Relaxed structures from a DFT study of trisilylamine adsorbed on a free monolayer of MoS2, with one top S in 16 missing

They can include metastable forms and reference structures, such as a clean host or a free molecule. Learned potentials proposed many of the starting structures, and made any amorphous part.

A slab (H9Mo16NS31Si3), relaxed in r2SCAN+rVV10 with the first atom held:
60
Lattice="12.6927 0 0 -6.3464 10.9922 0 0 0 24" pbc="T T F"
S 1.587 0.916 5.052
S 6.327 9.172 4.997
S 4.75 0.933 5.109
S 7.914 0.932 5.113
S 11.072 0.914 5.058
S -0.016 3.678 5.085
S 3.168 3.673 5.099
S 6.331 3.673 5.112
S 9.494 3.672 5.102
S -1.603 6.426 5.085
S 1.572 6.427 5.086
S 4.765 6.419 5.059
S 7.894 6.418 5.058
S -3.192 9.195 5.052
S -0.014 9.185 5.1
S 3.162 9.196 5.06
Mo -0.017 1.814 6.611
Mo -1.607 4.591 6.643
Mo 1.575 4.591 6.642
Mo -0.016 7.348 6.643
Mo -3.217 7.357 6.612
Mo 3.185 7.358 6.616
Mo 6.33 7.399 6.571
Mo -4.826 10.06 6.561
Mo 4.794 10.061 6.571
Mo 3.153 1.834 6.65
Mo 6.331 1.846 6.671
Mo 9.51 1.835 6.656
Mo 4.751 4.604 6.654
Mo 7.911 4.604 6.655
Mo -1.614 10.091 6.651
Mo 1.583 10.091 6.656
S 1.524 0.85 8.157
S 4.731 0.923 8.218
S 7.928 0.923 8.22
S 11.141 0.854 8.17
S -0.015 3.653 8.182
S 3.153 3.678 8.206
S 6.33 3.691 8.22
S 9.508 3.68 8.209
S -1.624 6.439 8.182
S 1.591 6.437 8.182
S 4.786 6.505 8.17
S 7.876 6.506 8.169
S -3.282 9.173 8.158
S -0.018 9.17 8.207
S 3.248 9.171 8.17
H 6.504 9.127 9.8
H -1.928 10.112 10.919
H 3.023 1.687 10.952
H 0.597 1.681 11.09
H -3.249 8.092 11.209
Si 6.698 9.515 11.223
N -4.508 10.379 11.46
H 5.565 10.379 11.633
Si 1.846 1.114 11.653
Si -3.035 9.482 11.683
H 6.699 8.275 12.039
H 1.938 1.492 13.088
H -2.643 9.447 13.116

A slab (H9Mo16NS31Si3), relaxed in r2SCAN+rVV10 with the first atom held:
60
Lattice="12.6927 0 0 -6.3464 10.9922 0 0 0 24" pbc="T T F"
S 1.587 0.916 5.052
S 11.075 0.918 5.05
S 4.769 6.422 5.047
S 7.898 6.422 5.048
S -3.194 9.2 5.05
S 3.163 9.2 5.046
S 6.333 9.178 4.993
S 4.748 0.936 5.103
S 7.914 0.936 5.102
S -0.014 3.678 5.077
S 3.168 3.674 5.092
S 6.332 3.675 5.102
S 9.495 3.674 5.092
S -1.602 6.429 5.076
S 1.573 6.429 5.074
S -0.016 9.189 5.09
Mo -0.015 1.817 6.608
Mo 3.152 1.838 6.646
Mo 9.51 1.837 6.646
Mo -1.606 4.594 6.634
Mo 1.577 4.594 6.634
Mo 4.752 4.606 6.644
Mo 7.911 4.607 6.645
Mo -3.214 7.361 6.605
Mo -0.014 7.351 6.633
Mo 3.186 7.361 6.602
Mo 6.334 7.402 6.562
Mo -4.824 10.063 6.566
Mo -1.615 10.094 6.644
Mo 1.583 10.094 6.644
Mo 4.795 10.065 6.561
Mo 6.332 1.849 6.663
S 1.524 0.858 8.162
S 4.733 0.926 8.21
S 7.93 0.925 8.211
S 11.138 0.856 8.162
S -0.014 3.658 8.174
S 3.155 3.684 8.199
S 6.332 3.695 8.211
S 9.508 3.683 8.198
S -1.621 6.441 8.172
S 1.594 6.441 8.171
S 4.787 6.508 8.152
S 7.879 6.506 8.159
S -3.276 9.172 8.162
S -0.017 9.173 8.196
S 3.248 9.173 8.153
H 5.759 9.1 10.059
H 1.589 8.362 10.803
H 4.782 5.146 10.916
H 6.608 7.155 11.232
H 2.421 5.593 11.291
Si 5.65 8.286 11.298
H 3.2 10.091 11.366
N 4.053 7.628 11.48
Si 3.805 5.925 11.716
Si 2.72 8.723 11.692
H 6.006 9.159 12.445
H 3.96 5.54 13.143
H 2.23 8.707 13.095
